Relaxed structures from a DFT study of Al on Cd's site at the coherent twin boundary on (111) in CdTe (F-43m)

They can include metastable forms and reference structures, such as a clean host or a free molecule. Learned potentials proposed many of the starting structures, and made any amorphous part.

A guest at one site (AlCd119Te120, charge +1), relaxed in r2SCAN:
240
Lattice="13.9106 -8.0313 0 0 16.0625 0 0 0 37.8799" pbc="T T T"
Te 6.954 -4.015 2.833
Te 11.591 -4.015 2.831
Te 0 0 2.833
Te 4.637 0.001 2.831
Te 9.273 0 2.843
Te 2.319 4.016 2.831
Te 6.956 4.016 2.833
Te 11.592 4.015 2.831
Te 0 8.031 2.833
Te 4.637 8.032 2.843
Te 9.273 8.032 2.831
Te 2.318 12.046 2.831
Cd 9.273 -5.354 3.768
Cd 2.32 -1.339 3.765
Cd 6.952 -1.34 3.776
Cd 11.594 -1.34 3.776
Cd 0 2.679 3.765
Cd 4.637 2.678 3.768
Cd 9.274 2.681 3.775
Cd 2.315 6.691 3.775
Cd 6.958 6.692 3.775
Cd 11.59 6.692 3.765
Cd 0 10.708 3.768
Cd 4.636 10.712 3.775
Te 9.271 -5.353 6.618
Te 2.318 -1.338 6.616
Te 6.945 -1.34 6.626
Te 11.598 -1.346 6.626
Te 0 2.677 6.617
Te 4.639 2.679 6.618
Te 9.276 2.687 6.626
Te 2.311 6.685 6.626
Te 6.965 6.691 6.626
Te 11.592 6.693 6.617
Te -0.001 10.706 6.617
Te 4.633 10.718 6.626
Cd 11.592 -6.692 7.543
Cd 2.318 1.339 7.544
Cd 0 13.385 7.544
Cd 4.626 -2.671 7.585
Cd 9.27 -2.674 7.553
Cd 6.959 1.34 7.553
Cd 11.591 1.334 7.553
Cd 0 5.343 7.585
Cd 4.64 5.358 7.553
Cd 9.283 5.361 7.585
Cd 2.319 9.365 7.553
Cd 6.95 9.372 7.553
Te 11.576 -6.683 10.409
Te 9.258 -2.668 10.409
Te 2.333 1.348 10.409
Te 6.969 1.347 10.409
Te 11.591 1.322 10.409
Te 4.651 5.363 10.409
Te 2.318 9.353 10.409
Te 6.94 9.378 10.41
Te -0.001 13.368 10.409
Te 4.606 -2.66 10.451
Te -0.001 5.32 10.451
Te 9.302 5.371 10.451
Cd 9.25 -5.341 11.337
Cd 2.277 -1.315 11.344
Cd -0.001 2.631 11.344
Cd 4.658 2.691 11.337
Cd 11.631 6.717 11.344
Cd -0.001 10.683 11.337
Cd 11.585 -1.353 11.355
Cd 6.944 -1.325 11.355
Cd 9.289 2.679 11.355
Cd 2.324 6.679 11.355
Cd 6.964 6.705 11.355
Cd 4.62 10.711 11.355
Te 9.256 -5.344 14.183
Te 11.595 -1.375 14.2
Te 6.921 -1.323 14.2
Te 4.653 2.687 14.183
Te 9.303 2.698 14.2
Te 2.314 6.656 14.2
Te 6.988 6.708 14.2
Te -0.001 10.689 14.183
Te 4.606 10.73 14.2
Te 2.176 -1.256 14.256
Te -0.001 2.514 14.256
Te 11.733 6.774 14.256
Cd 6.934 -4.004 15.15
Al -0.001 0 15.146
Cd 9.274 0 15.137
Cd 6.975 4.028 15.149
Cd 0 8.008 15.149
Cd 4.636 8.031 15.137
Cd 11.566 -4.046 15.167
Cd 4.624 0.037 15.168
Cd 2.344 3.986 15.167
Cd 11.63 4.008 15.167
Cd 9.287 8.068 15.167
Cd 2.279 12.04 15.167
Te 0 0 17.808
Te 6.962 -4.02 17.982
Te 11.6 -4.004 17.988
Te 4.642 -0.013 17.989
Te 9.273 0 17.973
Te 2.31 4.027 17.988
Te 6.948 4.011 17.981
Te 11.578 4.017 17.988
Te 0 8.04 17.981
Te 4.637 8.031 17.973
Te 9.268 8.019 17.988
Te 2.332 12.048 17.989
Cd 11.572 -6.681 18.896
Cd 9.268 -2.67 18.943
Cd 6.964 1.339 18.943
Cd 11.587 1.33 18.943
Cd 2.339 1.351 18.897
Cd 4.641 5.361 18.943
Cd 2.323 9.361 18.943
Cd 6.946 9.369 18.943
Cd 0 13.36 18.897
Cd 4.656 -2.688 18.955
Cd 9.254 5.343 18.955
Cd 0 5.376 18.955
Te 11.613 -6.706 21.725
Te 2.297 1.326 21.726
Te 0 13.409 21.726
Te 4.643 -2.681 21.778
Te 9.281 -2.679 21.77
Te 6.95 1.333 21.77
Te 11.591 1.345 21.769
Te 9.268 5.35 21.778
Te 0 5.36 21.778
Te 4.63 5.352 21.77
Te 2.321 9.376 21.77
Te 6.961 9.364 21.769
Cd 9.292 -5.365 22.702
Cd 2.322 -1.341 22.717
Cd 6.963 -1.343 22.73
Cd 11.592 -1.33 22.73
Cd 0 2.68 22.716
Cd 4.619 2.666 22.702
Cd 9.267 2.671 22.73
Cd 2.319 6.701 22.73
Cd 6.948 6.689 22.73
Cd 11.589 6.69 22.716
Cd 0 10.729 22.702
Cd 4.644 10.702 22.73
Te 9.283 -5.36 25.537
Te 2.317 -1.338 25.545
Te 0 2.674 25.545
Te 4.628 2.671 25.537
Te 11.594 6.693 25.545
Te 0 10.718 25.537
Te 6.958 -1.341 25.559
Te 11.593 -1.336 25.559
Te 9.271 2.676 25.559
Te 2.318 6.695 25.559
Te 6.953 6.69 25.559
Te 4.64 10.707 25.559
Cd 6.966 -4.022 26.506
Cd 11.594 -4.017 26.508
Cd 0 -0.001 26.509
Cd 4.636 -0.002 26.508
Cd 9.274 -0.001 26.517
Cd 2.318 4.014 26.508
Cd 6.945 4.009 26.506
Cd 11.592 4.016 26.508
Cd 0 8.042 26.506
Cd 4.637 8.031 26.517
Cd 9.275 8.03 26.508
Cd 2.319 12.048 26.508
Te 6.959 -4.018 29.346
Te 11.593 -4.017 29.347
Te 0.001 -0.001 29.347
Te 4.637 -0.001 29.347
Te 2.318 4.015 29.347
Te 6.952 4.013 29.346
Te 11.593 4.016 29.347
Te 0 8.035 29.346
Te 9.275 8.031 29.347
Te 2.319 12.047 29.347
Te 9.274 -0.001 29.354
Te 4.637 8.031 29.354
Cd 9.276 -5.356 30.302
Cd 2.319 -1.339 30.299
Cd 6.955 -1.341 30.299
Cd 11.595 -1.339 30.298
Cd 0 2.677 30.299
Cd 4.636 2.676 30.302
Cd 9.273 2.678 30.298
Cd 2.317 6.692 30.298
Cd 6.957 6.69 30.298
Cd 11.593 6.692 30.299
Cd 0 10.71 30.302
Cd 4.639 10.71 30.299
Te 9.274 -5.354 33.139
Te 2.318 -1.339 33.136
Te 6.955 -1.339 33.136
Te 11.593 -1.339 33.136
Te 0 2.677 33.136
Te 4.638 2.677 33.139
Te 9.274 2.677 33.136
Te 2.318 6.692 33.136
Te 6.956 6.692 33.136
Te 11.593 6.693 33.136
Te 0 10.708 33.139
Te 4.637 10.709 33.136
Cd 11.593 -6.693 34.082
Cd 4.637 -2.677 34.083
Cd 9.274 -2.676 34.084
Cd 2.319 1.338 34.083
Cd 6.957 1.338 34.083
Cd 11.592 1.338 34.084
Cd 0 5.354 34.082
Cd 4.637 5.355 34.083
Cd 9.274 5.354 34.083
Cd 2.32 9.369 34.083
Cd 6.955 9.369 34.083
Cd 0 13.385 34.082
Te 11.592 -6.693 36.925
Te 4.637 -2.677 36.924
Te 9.273 -2.675 36.926
Te 2.318 1.339 36.925
Te 6.957 1.338 36.926
Te 11.591 1.337 36.926
Te 0 5.354 36.924
Te 4.638 5.356 36.926
Te 9.274 5.354 36.924
Te 2.319 9.368 36.926
Te 6.953 9.369 36.926
Te 0 13.385 36.925
Cd 6.955 -4.015 37.867
Cd 11.592 -4.015 37.865
Cd 0 0 37.866
Cd 4.637 0 37.865
Cd 9.274 0 37.875
Cd 2.319 4.016 37.865
Cd 6.956 4.016 37.867
Cd 11.592 4.015 37.865
Cd 0 8.031 37.867
Cd 4.637 8.031 37.875
Cd 9.273 8.032 37.865
Cd 2.318 12.046 37.865

A guest at one site (AlCd119Te120, charge +1), relaxed in r2SCAN:
240
Lattice="13.9106 -8.0313 0 0 16.0625 0 0 0 37.8799" pbc="T T T"
Cd 11.63 -4.006 0.013
Cd 4.623 -0.037 0.013
Cd 2.279 4.023 0.014
Cd 11.566 4.045 0.014
Cd 9.287 7.994 0.013
Cd 2.344 12.078 0.013
Te 0 0 2.655
Te 6.948 -4.011 2.827
Te 11.579 -4.016 2.834
Te 4.643 0.012 2.834
Te 9.274 0 2.819
Te 2.332 4.015 2.835
Te 6.963 4.02 2.827
Te 11.6 4.004 2.835
Te 0 8.023 2.827
Te 4.637 8.032 2.819
Te 9.268 8.043 2.834
Te 2.312 12.036 2.834
Cd 2.34 -1.351 3.743
Cd 0 2.702 3.744
Cd 11.571 6.68 3.744
Cd 9.255 -5.343 3.799
Cd 6.966 -1.339 3.789
Cd 11.588 -1.33 3.789
Cd 4.656 2.688 3.799
Cd 9.269 2.669 3.789
Cd 2.324 6.702 3.789
Cd 6.946 6.692 3.789
Cd 0 10.687 3.799
Cd 4.643 10.7 3.789
Te 9.269 -5.351 6.622
Te 2.298 -1.326 6.571
Te 6.951 -1.333 6.615
Te 11.591 -1.345 6.615
Te 0.001 2.652 6.572
Te 4.643 2.68 6.622
Te 9.281 2.679 6.615
Te 2.321 6.686 6.615
Te 6.961 6.698 6.615
Te 11.615 6.705 6.572
Te 0.001 10.702 6.622
Te 4.631 10.71 6.615
Cd 11.589 -6.691 7.568
Cd 4.619 -2.666 7.551
Cd 9.268 -2.673 7.579
Cd 2.323 1.34 7.568
Cd 6.963 1.343 7.58
Cd 11.593 1.331 7.58
Cd 0.001 5.333 7.552
Cd 4.645 5.358 7.58
Cd 9.293 5.365 7.552
Cd 2.319 9.361 7.58
Cd 6.949 9.374 7.58
Cd 0.001 13.381 7.568
Te 11.594 -6.694 10.401
Te 4.631 -2.673 10.391
Te 9.272 -2.676 10.413
Te 2.318 1.338 10.401
Te 6.958 1.34 10.413
Te 11.593 1.336 10.413
Te 0.001 5.346 10.391
Te 4.64 5.355 10.413
Te 9.281 5.358 10.392
Te 2.319 9.367 10.413
Te 6.954 9.372 10.413
Te 0.001 13.387 10.401
Cd 9.276 -5.355 11.361
Cd 2.319 -1.338 11.362
Cd 6.949 -1.34 11.36
Cd 11.597 -1.344 11.36
Cd 0.001 2.676 11.362
Cd 4.636 2.676 11.361
Cd 9.277 2.683 11.36
Cd 2.315 6.687 11.36
Cd 6.963 6.692 11.36
Cd 11.593 6.693 11.362
Cd 0.001 10.71 11.361
Cd 4.635 10.715 11.36
Te 9.276 -5.355 14.195
Te 2.319 -1.339 14.194
Te 6.954 -1.34 14.194
Te 11.595 -1.34 14.194
Te 0.001 2.677 14.194
Te 4.636 2.676 14.195
Te 9.274 2.679 14.194
Te 2.317 6.691 14.194
Te 6.958 6.691 14.194
Te 11.593 6.693 14.194
Te 0.001 10.71 14.195
Te 4.638 10.711 14.194
Cd 6.957 -4.017 15.146
Cd 11.593 -4.016 15.146
Cd 0 0 15.144
Cd 4.637 0 15.146
Cd 9.274 0 15.139
Cd 2.319 4.015 15.146
Cd 6.954 4.014 15.146
Cd 11.593 4.016 15.146
Cd 0.001 8.032 15.146
Cd 4.638 8.031 15.139
Cd 9.274 8.031 15.146
Cd 2.319 12.047 15.146
Te 6.956 -4.016 17.984
Te 11.592 -4.016 17.984
Te 0 0 17.982
Te 4.637 0 17.984
Te 9.274 0 17.979
Te 2.319 4.015 17.984
Te 6.955 4.015 17.984
Te 11.592 4.015 17.984
Te 0 8.032 17.984
Te 4.637 8.031 17.979
Te 9.274 8.031 17.984
Te 2.319 12.047 17.984
Cd 11.593 -6.693 18.929
Cd 4.637 -2.678 18.929
Cd 9.274 -2.676 18.929
Cd 2.318 1.338 18.93
Cd 6.957 1.337 18.929
Cd 11.591 1.338 18.929
Cd 0 5.354 18.929
Cd 4.637 5.355 18.929
Cd 9.273 5.354 18.929
Cd 2.32 9.369 18.929
Cd 6.954 9.368 18.929
Cd 0 13.385 18.93
Te 11.593 -6.693 21.772
Te 4.637 -2.677 21.771
Te 9.274 -2.676 21.772
Te 2.318 1.338 21.772
Te 6.956 1.337 21.772
Te 11.591 1.338 21.772
Te 0 5.354 21.771
Te 4.636 5.355 21.772
Te 9.274 5.354 21.771
Te 2.32 9.37 21.772
Te 6.955 9.369 21.772
Te 0 13.386 21.772
Cd 9.274 -5.354 22.71
Cd 2.319 -1.339 22.714
Cd 6.955 -1.34 22.714
Cd 11.593 -1.339 22.714
Cd 0 2.677 22.714
Cd 4.637 2.677 22.71
Cd 9.273 2.678 22.714
Cd 2.317 6.693 22.714
Cd 6.956 6.691 22.714
Cd 11.591 6.692 22.714
Cd 0 10.708 22.71
Cd 4.637 10.709 22.714
Te 9.275 -5.356 25.556
Te 2.319 -1.339 25.56
Te 6.954 -1.342 25.561
Te 11.595 -1.338 25.561
Te 0 2.678 25.56
Te 4.635 2.676 25.556
Te 9.271 2.679 25.561
Te 2.315 6.693 25.561
Te 6.956 6.689 25.56
Te 11.591 6.692 25.56
Te 0 10.71 25.556
Te 4.639 10.711 25.561
Cd 6.961 -4.019 26.507
Cd 11.59 -4.016 26.501
Cd 0 0 26.497
Cd 4.637 0.001 26.501
Cd 9.273 0 26.494
Cd 2.319 4.016 26.501
Cd 6.95 4.012 26.507
Cd 11.593 4.014 26.501
Cd 0 8.037 26.507
Cd 4.637 8.031 26.494
Cd 9.272 8.032 26.501
Cd 2.318 12.045 26.501
Te 9.274 0 29.347
Te 4.637 8.031 29.347
Te 6.971 -4.025 29.363
Te 11.59 -4.012 29.358
Te 0 0 29.354
Te 4.641 0 29.358
Te 2.32 4.019 29.358
Te 6.939 4.006 29.363
Te 11.59 4.012 29.358
Te 9.27 8.031 29.358
Te 0 8.05 29.364
Te 2.321 12.044 29.357
Cd 9.288 -5.362 30.317
Cd 2.321 -1.34 30.275
Cd 6.961 -1.344 30.284
Cd 11.594 -1.331 30.284
Cd 0 2.68 30.276
Cd 4.622 2.669 30.318
Cd 9.266 2.675 30.284
Cd 2.316 6.701 30.284
Cd 6.949 6.687 30.284
Cd 11.59 6.691 30.276
Cd 0 10.725 30.318
Cd 4.644 10.706 30.284
Te 2.333 -1.347 33.135
Te 6.97 -1.346 33.134
Te 11.591 -1.321 33.134
Te -0.001 2.695 33.135
Te 9.259 2.668 33.134
Te 2.319 6.71 33.134
Te 6.94 6.685 33.134
Te 11.576 6.684 33.135
Te 4.651 10.7 33.134
Te 9.303 -5.371 33.176
Te 4.607 2.66 33.176
Te 0 10.743 33.176
Cd 11.632 -6.716 34.072
Cd 4.66 -2.69 34.062
Cd 9.288 -2.678 34.079
Cd 2.278 1.316 34.069
Cd 6.947 1.327 34.08
Cd 11.586 1.353 34.079
Cd 9.25 5.341 34.062
Cd 0 5.381 34.061
Cd 4.622 5.353 34.08
Cd 2.324 9.384 34.08
Cd 6.964 9.358 34.079
Cd 0 13.433 34.07
Te 4.654 -2.687 36.908
Te 9.303 -2.698 36.925
Te 6.921 1.323 36.926
Te 11.596 1.375 36.925
Te 4.607 5.333 36.926
Te 9.257 5.345 36.908
Te 0 5.374 36.908
Te 2.315 9.407 36.925
Te 6.989 9.355 36.925
Te 11.734 -6.774 36.983
Te 2.176 1.257 36.982
Te 0 13.549 36.983
Cd 6.975 -4.027 37.875
Al 0 0 37.874
Cd 9.274 0.001 37.862
Cd 6.935 4.004 37.875
Cd 4.637 8.031 37.862
Cd 0.001 8.055 37.874
